Relaxed structures from a DFT study of the (11-27) twin boundary in WC-type TaN

They can include metastable forms and reference structures, such as a clean host or a free molecule. Learned potentials proposed many of the starting structures, and made any amorphous part.

One form of the boundary (60 N and 60 Ta atoms), relaxed in r2SCAN:
120
Lattice="5.0862 0 0 -2.5431 10.6749 0 0 0 24.7308" pbc="T T T"
Ta 1.684 7.358 0.145
N 2.54 2.725 0.381
Ta -0.85 8.775 0.541
N 0.001 4.149 0.775
Ta 1.703 10.186 0.939
N 2.524 5.55 1.159
Ta 1.721 0.908 1.361
N -0.028 6.979 1.54
Ta 4.248 2.336 1.739
N 2.52 8.405 1.916
Ta 1.71 3.72 2.204
N 0.013 9.799 2.331
Ta -0.904 5.165 2.584
N 0.057 0.567 2.751
Ta 1.655 6.578 2.905
N 2.588 1.895 3.035
Ta -0.875 8.038 3.307
N -0.032 3.355 3.451
Ta 1.702 9.469 3.705
N 2.485 4.845 3.907
Ta 1.713 0.254 4.228
N -0.078 6.203 4.318
Ta 4.209 1.589 4.504
N 2.541 7.652 4.472
Ta 0.739 4.298 5.033
Ta 0.876 7.544 5.639
N 0.056 0.058 5.71
N 2.59 1.505 5.729
Ta 3.357 6.093 5.798
Ta 3.372 3.305 6.637
N 0.091 9.226 6.58
Ta 0.884 1.85 6.896
N 2.5 7.778 7.004
Ta 3.429 0.353 7.301
N -0.078 6.51 7.253
N 2.632 5.05 7.659
Ta -1.663 9.612 7.663
N -0.04 3.525 8.036
Ta 0.849 8.216 8.271
N 2.546 2.163 8.366
Ta 3.39 6.789 8.612
N 0.012 0.742 8.713
Ta 0.852 5.346 8.894
N -0.012 10.028 9.157
Ta 3.402 3.964 9.361
N 2.558 8.607 9.594
Ta 0.846 2.539 9.723
N 0.003 7.164 10
Ta 3.393 1.122 10.119
N 2.539 5.759 10.375
Ta -1.696 10.392 10.515
N 0.011 4.348 10.742
Ta 0.849 8.985 10.963
N 2.549 2.929 11.142
Ta -1.695 7.564 11.359
N 0.004 1.515 11.523
Ta 0.854 6.146 11.742
N 2.536 0.108 11.923
Ta 3.399 4.736 12.144
N 2.539 9.371 12.333
Ta 0.859 3.317 12.511
N 0.003 7.95 12.746
Ta 3.393 1.9 12.906
N 2.542 6.526 13.14
Ta 0.84 0.489 13.305
N 0.019 5.125 13.525
Ta 0.822 9.767 13.726
N 2.571 3.696 13.905
Ta -1.705 8.339 14.105
N 0.023 2.269 14.281
Ta 0.833 6.955 14.57
N 2.531 0.876 14.696
Ta 3.447 5.51 14.949
N 2.486 10.108 15.116
Ta 0.888 4.097 15.271
N -0.045 8.78 15.4
Ta 3.418 2.636 15.672
N 2.576 7.32 15.816
Ta 0.841 1.206 16.07
N 0.058 5.83 16.273
Ta 0.83 10.421 16.593
N 2.621 4.472 16.684
N 0.002 3.023 16.838
Ta -1.666 9.086 16.869
Ta 1.804 6.377 17.398
Ta 1.667 3.131 18.004
N -0.047 9.17 18.095
N 2.487 10.617 18.075
Ta -0.814 4.582 18.163
N 2.452 1.449 18.946
Ta -0.829 7.37 19.002
Ta 1.66 8.825 19.262
N 0.043 2.897 19.37
N 2.621 4.165 19.619
Ta -0.886 10.322 19.666
Ta 4.206 1.063 20.028
N -0.089 5.625 20.024
N 2.583 7.15 20.402
Ta 1.694 2.459 20.636
N -0.003 8.512 20.732
Ta -0.847 3.886 20.977
N 2.531 9.933 21.078
Ta 1.691 5.329 21.259
N 2.555 0.647 21.523
Ta -0.859 6.711 21.727
N -0.015 2.068 21.96
Ta 1.697 8.136 22.089
N 2.54 3.511 22.365
Ta -0.85 9.553 22.484
N 0.004 4.916 22.741
Ta 4.24 0.283 22.881
N 2.533 6.327 23.107
Ta 1.695 1.69 23.329
N -0.006 7.746 23.507
Ta 4.238 3.111 23.724
N 2.539 9.16 23.888
Ta 1.689 4.529 24.108
N 0.007 10.567 24.288
Ta -0.856 5.939 24.509
N 0.004 1.304 24.699

One form of the boundary (120 N and 120 Ta atoms), relaxed in r2SCAN:
240
Lattice="10.1724 0 0 2.5431 10.6749 0 0 0 24.6386" pbc="T T T"
N 2.552 2.954 0.107
N 7.637 2.96 0.103
Ta 4.246 9.002 0.273
Ta 9.335 9.003 0.274
N 5.092 4.371 0.487
N 10.181 4.368 0.494
Ta 6.793 10.414 0.724
Ta 11.876 10.414 0.726
N 2.561 5.774 0.859
N 7.65 5.775 0.859
Ta 1.702 1.143 1.119
Ta 6.787 1.153 1.126
N 5.095 7.179 1.229
N 10.185 7.178 1.231
Ta 4.245 2.566 1.517
Ta 9.341 2.566 1.516
N 2.534 8.623 1.645
N 7.622 8.623 1.641
Ta 1.711 3.976 1.88
Ta 6.783 3.995 1.881
N 5.102 10.042 2.074
N 10.188 10.048 2.078
Ta 4.253 5.38 2.29
Ta 9.348 5.366 2.334
N 5.076 0.768 2.535
N 10.169 0.761 2.52
Ta 1.716 6.809 2.626
Ta 6.797 6.79 2.613
N 2.545 2.179 2.875
N 7.623 2.196 2.894
Ta 4.24 8.228 2.953
Ta 9.338 8.227 2.957
N 10.233 3.548 3.214
N 5.092 3.605 3.318
Ta 6.757 9.602 3.548
N 7.577 5.066 3.585
Ta 11.843 9.622 3.564
N 2.588 5.054 3.713
Ta 1.667 0.365 3.921
Ta 6.749 0.352 3.935
N 5.128 6.427 4.031
N 10.27 6.518 3.97
N 2.593 7.801 4.226
N 7.667 7.777 4.221
Ta 4.212 1.834 4.321
Ta 9.292 1.839 4.339
Ta 1.695 3.289 4.616
Ta 6.84 3.302 4.618
N 5.016 9.243 4.633
N 10.091 9.235 4.648
Ta 4.271 4.727 5.251
Ta 6.877 6.103 5.439
N 5.033 0.069 5.546
N 10.122 0.05 5.507
N 2.525 1.521 5.511
N 7.575 1.49 5.511
Ta 1.732 6.148 5.466
Ta 9.304 7.548 5.585
Ta 4.2 7.639 5.606
Ta 9.457 4.297 6.131
Ta 0.875 1.576 6.713
Ta 5.935 1.631 6.74
N 2.524 7.693 6.742
N 7.628 7.669 6.739
N 5.134 6.212 6.822
N 10.231 6.218 6.909
Ta 3.351 0.216 7
Ta 8.44 0.248 6.991
N 2.628 4.851 7.136
N 7.657 4.797 7.193
Ta 3.361 9.48 7.526
Ta 8.455 9.473 7.504
N 10.198 3.339 7.734
N 5.155 3.303 7.758
Ta 5.953 8.021 7.907
Ta 11.025 8.039 7.909
N 2.489 1.851 8.162
N 7.58 1.872 8.174
Ta 3.416 6.549 8.255
Ta 8.5 6.556 8.279
N 5.017 0.544 8.465
N 10.1 0.563 8.462
Ta 5.954 5.103 8.545
Ta 11.073 5.143 8.581
Ta 3.399 3.688 8.894
N 5.06 9.778 8.882
N 10.146 9.788 8.882
Ta 8.457 3.703 8.971
N 2.55 8.391 9.292
N 7.635 8.382 9.286
Ta 0.835 2.322 9.456
Ta 5.919 2.31 9.468
N 5.095 6.95 9.635
N 10.185 6.959 9.654
Ta 3.354 0.888 9.846
Ta 8.443 0.893 9.845
N 2.553 5.519 9.993
N 7.623 5.521 10.012
Ta 3.373 10.167 10.269
Ta 8.457 10.164 10.266
N 5.071 4.125 10.392
N 10.165 4.132 10.402
Ta 5.922 8.749 10.659
Ta 11.01 8.755 10.661
N 2.542 2.71 10.801
N 7.629 2.708 10.816
Ta 3.388 7.332 11.036
Ta 8.472 7.331 11.043
N 5.07 1.28 11.241
N 10.162 1.288 11.232
Ta 5.926 5.912 11.392
Ta 11.017 5.917 11.402
N 5.07 10.541 11.648
N 10.155 10.547 11.645
Ta 3.384 4.504 11.787
Ta 8.472 4.506 11.791
N 2.536 9.135 12.043
N 7.621 9.133 12.048
Ta 0.841 3.095 12.193
Ta 5.922 3.091 12.193
N 5.079 7.715 12.422
N 10.164 7.721 12.426
Ta 3.381 1.672 12.593
Ta 8.469 1.673 12.592
N 2.535 6.307 12.813
N 7.623 6.304 12.806
Ta 0.84 0.261 13.045
Ta 5.923 0.261 13.043
N 5.066 4.9 13.178
N 10.154 4.901 13.178
Ta 5.929 9.522 13.446
Ta 11.014 9.532 13.438
N 7.62 3.496 13.548
N 2.53 3.497 13.55
Ta 3.374 8.109 13.836
Ta 8.471 8.109 13.837
N 5.093 2.052 13.96
N 10.181 2.052 13.965
Ta 5.932 6.68 14.201
Ta 11.004 6.699 14.199
N 2.527 0.626 14.397
N 7.613 0.633 14.394
Ta 8.462 5.295 14.61
Ta 3.367 5.309 14.653
N 2.547 9.914 14.839
Ta 5.918 3.884 14.932
Ta 11 3.866 14.946
N 7.64 9.907 14.854
N 5.092 8.479 15.214
N 10.171 8.496 15.194
Ta 3.378 2.448 15.277
Ta 8.475 2.447 15.273
N 2.482 7.127 15.533
N 7.624 7.07 15.637
Ta 0.873 1.053 15.883
Ta 5.958 1.073 15.867
N 5.138 5.609 15.905
N 10.127 5.621 16.032
Ta 11.048 10.31 16.24
N 2.445 4.157 16.289
Ta 5.967 10.323 16.255
N 7.588 4.248 16.35
N 5.049 2.897 16.541
N 10.123 2.874 16.545
Ta 8.503 8.841 16.641
Ta 3.423 8.836 16.658
Ta 5.875 7.373 16.937
Ta 11.02 7.386 16.935
N 2.625 1.44 16.967
N 7.699 1.432 16.952
Ta 8.445 5.948 17.57
Ta 10.983 4.527 17.786
Ta 5.838 4.572 17.758
N 5.141 9.185 17.831
N 10.19 9.154 17.83
N 2.593 10.625 17.826
Ta 8.515 3.036 17.926
Ta 3.411 3.127 17.904
N 7.683 10.606 17.866
Ta 3.259 6.378 18.45
Ta 11.84 9.099 19.032
N 5.087 3.006 19.059
N 10.192 2.982 19.061
N 7.581 4.463 19.142
Ta 6.78 9.044 19.059
N 2.485 4.457 19.228
Ta 4.276 10.427 19.31
Ta 9.364 10.459 19.319
N 10.087 5.824 19.455
N 5.059 5.878 19.512
Ta 4.261 1.202 19.824
Ta 9.355 1.195 19.845
N 2.518 7.336 20.054
N 7.561 7.372 20.077
Ta 1.691 2.636 20.228
Ta 6.763 2.654 20.226
N 5.136 8.803 20.493
N 10.227 8.824 20.481
Ta 4.215 4.119 20.599
Ta 9.299 4.126 20.574
N 2.615 10.112 20.781
N 7.698 10.131 20.784
Ta 1.643 5.532 20.901
Ta 6.761 5.572 20.864
N 2.569 0.887 21.201
N 7.655 0.897 21.201
Ta 9.316 6.987 21.214
Ta 4.259 6.972 21.29
N 5.08 2.293 21.606
N 10.166 2.284 21.611
Ta 6.797 8.365 21.788
Ta 11.881 8.353 21.775
N 2.53 3.716 21.973
N 7.62 3.725 21.955
Ta 4.273 9.782 22.164
Ta 9.361 9.787 22.165
N 5.093 5.154 22.331
N 10.162 5.156 22.313
Ta 4.259 0.511 22.586
Ta 9.343 0.508 22.588
N 2.551 6.543 22.721
N 7.645 6.55 22.711
Ta 1.706 1.92 22.981
Ta 6.794 1.926 22.978
N 5.086 7.967 23.135
N 10.173 7.965 23.12
Ta 4.244 3.344 23.362
Ta 9.327 3.343 23.355
N 2.553 9.387 23.551
N 7.646 9.395 23.56
Ta 1.698 4.758 23.722
Ta 6.789 4.763 23.712
N 2.561 0.128 23.964
N 7.646 0.134 23.967
Ta 4.244 6.169 24.11
Ta 9.331 6.171 24.106
N 5.094 1.542 24.367
N 10.179 1.54 24.362
Ta 6.793 7.584 24.512
Ta 11.874 7.58 24.512

One form of the boundary (58 N and 58 Ta atoms), relaxed in r2SCAN:
116
Lattice="5.0862 0 0 -2.5431 10.6749 0 0 0 23.7793" pbc="T T T"
Ta 1.716 7.255 0.233
N 2.543 2.628 0.321
Ta -0.822 8.672 0.597
N 0.026 4.054 0.77
Ta 1.733 10.07 0.972
N 2.546 5.451 1.236
Ta 1.732 0.811 1.292
Ta 4.258 2.236 1.633
N 0 6.882 1.613
N 2.566 8.293 2.021
Ta 1.688 3.615 2.236
N 0.057 9.735 2.403
Ta -0.855 5.041 2.625
N 0.055 0.445 2.692
N 2.601 1.802 2.898
Ta 1.689 6.501 3.026
N -0.047 3.242 3.321
Ta -0.816 7.969 3.37
Ta 1.704 9.413 3.905
Ta 1.745 0.173 4.126
N 2.502 4.715 4.225
N -0.004 6.167 4.23
Ta 4.204 1.64 4.281
N 2.521 1.643 5.418
Ta 3.411 6.242 5.425
N 0.015 0.152 5.494
N 0.052 9.369 5.498
Ta 0.797 4.826 5.684
Ta 3.35 3.419 6.214
N 2.598 7.869 6.449
Ta 0.843 1.945 6.583
Ta 3.404 0.445 6.888
N -0.056 6.424 6.859
N 2.458 5.138 7.155
Ta -1.686 9.668 7.163
N -0.038 3.689 7.569
Ta 0.857 8.246 7.559
N 2.533 2.287 7.958
Ta 3.373 6.886 8.148
N -0.011 0.848 8.284
Ta 0.806 5.464 8.539
N -0.018 10.082 8.618
Ta 3.36 4.065 8.954
N 2.522 8.697 9.033
Ta 0.822 2.651 9.332
N -0.001 7.274 9.486
Ta 3.37 1.224 9.681
N 2.513 5.853 9.931
Ta -1.714 10.483 10.027
N -0.024 4.445 10.338
Ta 0.829 9.069 10.409
N 2.522 3.029 10.719
Ta -1.713 7.659 10.847
N -0.025 1.615 11.085
Ta 0.829 6.248 11.309
N 2.509 0.207 11.436
Ta 3.374 4.837 11.724
N 2.514 9.482 11.792
Ta 0.827 3.42 12.122
N 0 8.047 12.211
Ta 3.366 2.003 12.487
N 2.517 6.621 12.659
Ta 0.81 0.605 12.861
N -0.003 5.224 13.125
Ta 0.812 9.864 13.182
N 2.543 3.793 13.503
Ta -1.715 8.439 13.523
N -0.023 2.382 13.91
Ta 0.855 7.059 14.126
N 2.486 0.94 14.293
Ta 3.398 5.634 14.515
N 2.488 10.23 14.582
N -0.058 8.873 14.788
Ta 0.854 4.174 14.915
N 2.59 7.433 15.211
Ta 3.359 2.706 15.26
Ta 0.839 1.262 15.795
Ta 0.798 10.502 16.016
N 2.547 4.508 16.119
N 0.041 5.96 16.114
Ta -1.661 9.035 16.171
Ta -0.868 4.433 17.315
N 0.022 9.031 17.308
N 2.491 1.306 17.387
N 2.528 10.523 17.384
Ta 1.746 5.849 17.574
Ta -0.807 7.256 18.104
N -0.055 2.806 18.338
Ta 1.7 8.73 18.473
N 2.6 4.251 18.749
Ta -0.861 10.23 18.778
N 0.085 5.537 19.045
Ta 4.23 1.007 19.053
Ta 1.686 2.429 19.449
N 2.581 6.986 19.458
N 0.01 8.388 19.848
Ta -0.83 3.789 20.038
N 2.555 9.827 20.173
Ta 1.737 5.211 20.429
N 2.561 0.593 20.507
Ta -0.816 6.61 20.844
N 0.021 1.978 20.923
Ta 1.721 8.024 21.222
N 2.544 3.401 21.376
Ta -0.826 9.451 21.57
N 0.03 4.822 21.821
Ta 4.257 0.192 21.916
N 2.568 6.23 22.228
Ta 1.714 1.606 22.299
N 0.022 7.646 22.609
Ta 4.256 3.016 22.737
N 2.568 9.06 22.975
Ta 1.714 4.427 23.199
N 0.034 10.468 23.326
Ta -0.831 5.838 23.613
N 0.029 1.193 23.682

One form of the boundary (58 N and 58 Ta atoms), relaxed in r2SCAN:
116
Lattice="5.0862 0 0 -2.5431 10.6749 0 0 0 23.8512" pbc="T T T"
N 2.542 4.424 0.344
Ta 1.688 9.042 0.264
N 0.013 5.823 0.738
Ta -0.846 10.452 0.656
Ta 4.236 1.198 1.002
N 2.515 7.254 1.194
Ta 1.697 2.627 1.352
N 0.002 8.669 1.643
Ta -0.841 4.04 1.72
Ta 1.708 5.449 2.141
N 2.549 10.049 2.067
N 2.53 0.817 2.403
Ta -0.85 6.861 2.508
N -0.012 2.263 2.722
N 2.557 3.666 3.112
Ta 1.707 8.237 3.115
N 0.041 5.109 3.51
Ta -0.891 9.665 3.521
Ta 4.21 0.41 3.799
N 2.574 6.402 3.818
Ta 1.683 1.919 4.105
Ta 4.256 3.378 4.451
Ta 1.746 4.811 5.011
N 2.534 9.378 5.004
N 2.525 0.121 5.205
Ta -0.85 6.237 5.165
N 0.007 1.625 5.271
N -0.011 7.729 6.142
Ta 3.416 1.639 6.412
N 0.072 4.755 6.498
N 2.605 6.174 6.459
Ta 0.797 0.196 6.579
Ta 0.831 9.425 6.881
Ta -1.692 7.985 7.35
N 2.619 3.273 7.37
Ta 0.886 6.53 7.666
N -0.043 1.818 7.796
N 2.498 0.476 8.029
Ta 3.424 5.062 8.083
N 2.523 9.75 8.338
Ta 0.878 3.636 8.463
N -0.001 8.33 8.728
Ta 3.392 2.261 9.068
N 2.559 6.902 9.107
Ta 0.83 0.837 9.417
N 0.022 5.476 9.477
Ta 0.835 10.103 9.759
N 2.539 4.077 9.934
Ta -1.702 8.699 10.127
N 0.021 2.652 10.387
Ta 0.85 7.277 10.486
N 2.535 1.222 10.809
Ta 3.398 5.861 10.873
N 2.532 10.498 11.18
Ta 0.852 4.451 11.285
N -0.004 9.087 11.528
Ta 3.393 3.039 11.751
N 2.543 7.671 11.892
Ta 0.855 1.633 12.189
N 0.001 6.251 12.269
Ta 3.389 0.223 12.582
N 2.53 4.852 12.664
Ta -1.693 9.477 12.927
N 0.028 3.421 13.119
Ta 0.846 8.048 13.277
N 2.541 2.006 13.569
Ta 3.384 6.635 13.645
N -0.006 0.626 13.992
Ta 0.835 5.226 14.066
N 0.013 9.858 14.329
Ta 3.393 3.814 14.433
N 2.555 8.412 14.647
Ta 0.836 2.438 15.041
N -0.014 7.008 15.038
Ta 3.435 1.01 15.446
N 2.502 5.565 15.436
N -0.031 4.273 15.743
Ta -1.667 10.265 15.725
Ta 0.86 8.756 16.031
Ta -1.713 7.297 16.376
N 0.009 1.297 16.93
Ta 0.797 5.864 16.936
Ta 3.393 4.438 17.091
N 0.018 10.554 17.131
N 2.536 9.05 17.197
N 2.554 2.946 18.068
Ta -0.873 9.036 18.338
N -0.062 4.501 18.384
N 2.471 5.919 18.423
Ta 1.746 10.479 18.505
Ta 1.712 1.249 18.806
Ta 4.235 2.69 19.275
N -0.076 7.402 19.296
Ta 1.657 4.145 19.592
N 2.586 8.857 19.722
Ta -0.881 5.613 20.009
N 0.045 10.199 19.954
N 0.02 0.925 20.264
Ta 1.665 7.039 20.389
N 2.544 2.345 20.653
N -0.016 3.773 21.033
Ta -0.849 8.414 20.994
Ta 1.713 9.838 21.343
N 2.521 5.199 21.403
Ta 1.708 0.572 21.685
N 0.004 6.598 21.86
Ta 4.245 1.976 22.053
N 2.522 8.023 22.312
Ta 1.693 3.398 22.412
N 0.008 9.453 22.735
Ta -0.855 4.814 22.798
N 0.011 0.177 23.105
Ta 1.691 6.224 23.21
N 2.547 1.588 23.454
Ta -0.85 7.636 23.677
N 0 3.004 23.817

One form of the boundary (58 N and 58 Ta atoms), relaxed in r2SCAN:
116
Lattice="5.0862 0 0 -2.5431 10.6749 0 0 0 24.2032" pbc="T T T"
Ta -2.133 9.66 0.085
N 3.8 5.035 0.314
Ta 2.951 0.394 0.486
N 1.249 6.434 0.691
Ta 0.403 1.811 0.881
N -1.286 7.867 1.075
Ta 2.926 3.242 1.275
N 1.271 9.301 1.476
Ta 0.393 4.62 1.791
N 1.249 0.005 1.873
Ta 2.945 6.056 2.098
N 3.791 1.45 2.263
Ta 0.428 7.482 2.428
N 1.237 2.783 2.573
Ta -2.09 8.859 2.922
N 3.658 4.284 3.06
Ta 0.367 10.336 3.268
N 1.303 5.752 3.431
Ta 0.378 1.039 3.666
N -1.206 7.047 3.686
Ta 2.802 2.495 3.921
N 1.226 8.516 4.145
N -1.305 9.967 4.708
N 3.749 0.791 4.936
Ta 3.231 5.104 5.016
Ta 0.452 6.679 5.1
Ta 1.942 9.553 5.667
Ta -0.425 2.411 6.078
Ta 2.136 0.78 6.237
N -1.212 6.978 6.28
N 1.439 5.567 6.48
N 3.924 4.173 6.917
Ta -0.459 8.751 7.095
N 1.23 2.647 7.35
Ta 2.171 7.346 7.476
N 3.76 1.408 7.641
Ta -0.352 5.912 7.87
N -1.186 10.558 8.091
Ta 2.149 4.483 8.16
N 1.251 9.077 8.508
Ta -0.411 3.108 8.686
N -1.234 7.7 8.889
Ta 2.127 1.666 9.016
Ta 4.679 0.22 9.332
N 1.309 6.282 9.257
N 3.825 4.895 9.642
Ta -0.399 9.508 9.818
N 1.299 3.47 10.028
Ta 2.138 8.091 10.224
N 3.833 2.033 10.416
Ta -0.399 6.666 10.636
N 1.274 0.631 10.801
Ta 2.143 5.261 11.028
N 1.295 9.901 11.192
Ta -0.405 3.848 11.422
N -1.246 8.48 11.608
Ta 2.132 2.426 11.793
N 1.311 7.055 12.019
Ta 4.676 1.015 12.186
N -1.257 5.64 12.416
Ta -0.408 10.281 12.587
N 1.294 4.241 12.793
Ta 2.14 8.864 12.983
N 3.829 2.808 13.177
Ta -0.383 7.433 13.376
N 1.272 1.374 13.578
Ta 2.15 6.055 13.892
N 1.295 10.67 13.974
Ta -0.402 4.619 14.199
N -1.248 9.225 14.365
Ta 2.115 3.193 14.53
N 1.306 7.891 14.675
Ta 4.633 1.816 15.024
N -1.115 6.391 15.161
Ta 2.176 0.339 15.369
N 1.24 4.923 15.533
N 3.749 3.628 15.788
Ta 2.165 9.636 15.767
Ta -0.259 8.18 16.023
N 1.317 2.159 16.246
N 3.848 0.708 16.809
N -1.206 9.884 17.037
Ta -0.688 5.57 17.118
Ta 2.091 3.996 17.202
Ta 0.601 1.122 17.768
Ta 2.968 8.264 18.18
Ta 0.407 9.895 18.339
N 3.755 3.696 18.382
N 1.104 5.108 18.582
N -1.381 6.502 19.018
Ta 3.002 1.924 19.197
N 1.313 8.028 19.452
Ta 0.373 3.329 19.577
N -1.217 9.267 19.743
Ta 2.895 4.763 19.972
N 3.729 0.117 20.193
Ta 0.394 6.192 20.262
N 1.292 1.598 20.61
Ta 2.954 7.567 20.788
N 3.778 2.975 20.991
Ta 0.416 9.009 21.117
N 1.234 4.393 21.358
Ta -2.136 10.455 21.434
N -1.282 5.78 21.744
Ta 2.942 1.167 21.92
N 1.244 7.205 22.13
Ta 0.406 2.584 22.326
N -1.29 8.642 22.518
Ta 2.942 4.009 22.737
N 1.27 10.044 22.903
Ta 0.4 5.414 23.129
N 1.248 0.774 23.294
Ta 2.948 6.827 23.524
N 3.79 2.195 23.71
Ta 0.411 8.249 23.895
N 1.232 3.62 24.121

The cleaved cell (58 N and 58 Ta atoms, net moment 0.1 μB), relaxed in r2SCAN:
116
Lattice="5.0862 0 0 -2.5431 10.6749 0 0 0 36.7793" pbc="T T F"
N 2.316 4.809 6.704
Ta -0.842 10.596 6.817
N 2.516 1.609 7.306
Ta 3.37 6.174 7.554
N 0.025 0.177 7.707
Ta 0.749 4.739 7.887
N -0.009 9.404 8.066
Ta 3.305 3.356 8.181
Ta 0.817 1.97 8.624
N 2.584 7.852 8.554
N -0.056 6.422 8.949
Ta 3.454 0.493 8.979
N 2.532 5.102 9.301
Ta -1.715 9.66 9.382
N -0.042 3.696 9.685
Ta 0.841 8.27 9.692
N 2.521 2.281 10.018
Ta 3.383 6.881 10.262
N 0.006 0.866 10.413
Ta 0.817 5.469 10.652
N -0.012 10.115 10.769
Ta 3.367 4.056 11.036
N 2.518 8.691 11.183
Ta 0.825 2.655 11.419
N -0.003 7.278 11.609
Ta 3.376 1.235 11.783
N 2.524 5.85 12.046
Ta -1.709 10.494 12.162
N -0.022 4.445 12.445
Ta 0.831 9.074 12.535
N 2.524 3.033 12.824
Ta -1.71 7.657 12.967
N -0.02 1.625 13.199
Ta 0.834 6.248 13.421
N 2.516 0.215 13.558
Ta 3.379 4.835 13.827
N 2.516 9.484 13.92
Ta 0.832 3.422 14.226
N 0.003 8.045 14.333
Ta 3.37 2.007 14.594
N 2.521 6.619 14.777
Ta 0.814 0.61 14.978
N 0.001 5.223 15.239
Ta 0.815 9.868 15.299
N 2.547 3.795 15.614
Ta -1.711 8.44 15.639
N -0.019 2.386 16.023
Ta 0.86 7.061 16.24
N 2.49 0.943 16.409
Ta 3.402 5.634 16.627
N 2.492 10.233 16.699
N -0.056 8.876 16.904
Ta 0.859 4.174 17.024
N 2.594 7.434 17.327
Ta 3.363 2.707 17.369
Ta 0.842 1.266 17.907
Ta 0.801 10.507 18.13
N 2.551 4.506 18.235
N 0.048 5.955 18.236
Ta -1.657 9.036 18.283
Ta -0.863 4.428 19.431
N 0.028 9.035 19.419
N 2.497 1.309 19.495
N 2.533 10.528 19.497
Ta 1.757 5.851 19.688
Ta -0.799 7.258 20.213
N -0.047 2.81 20.459
Ta 1.707 8.735 20.584
N 2.609 4.251 20.865
Ta -0.853 10.236 20.89
Ta 4.236 1.011 21.171
N 0.092 5.538 21.157
Ta 1.693 2.431 21.575
N 2.588 6.987 21.563
N 0.016 8.395 21.954
Ta -0.823 3.79 22.16
N 2.559 9.837 22.281
Ta 1.745 5.211 22.543
N 2.564 0.601 22.629
N 0.033 1.983 23.049
Ta -0.807 6.612 22.95
Ta 1.727 8.031 23.322
N 2.551 3.396 23.499
Ta -0.822 9.462 23.678
N 0.039 4.819 23.932
Ta 4.261 0.203 24.031
N 2.58 6.23 24.322
Ta 1.719 1.607 24.449
N 0.031 7.651 24.698
Ta 4.264 3.018 24.867
N 2.571 9.073 25.058
Ta 1.729 4.428 25.316
N 0.025 10.485 25.454
Ta -0.817 5.84 25.717
N 0.038 1.209 25.821
Ta 1.738 7.253 26.092
N 2.543 2.619 26.255
Ta -0.815 8.676 26.462
N 0.037 4.067 26.674
Ta 1.723 10.087 26.822
N 2.579 5.47 27.086
Ta 1.718 0.797 27.309
N 0.034 6.887 27.457
Ta 4.26 2.266 27.555
N 2.577 8.323 27.82
Ta 1.712 3.65 28.113
N 0.076 9.644 28.15
N -0.106 0.501 28.582
Ta -0.789 5.068 28.557
N 2.601 1.893 28.942
Ta 1.708 6.54 28.885
N 0.012 3.211 29.324
Ta -0.794 7.895 29.289
Ta 1.588 9.433 29.56
N 0.051 6.301 30.016
Ta 4.092 1.626 30.075
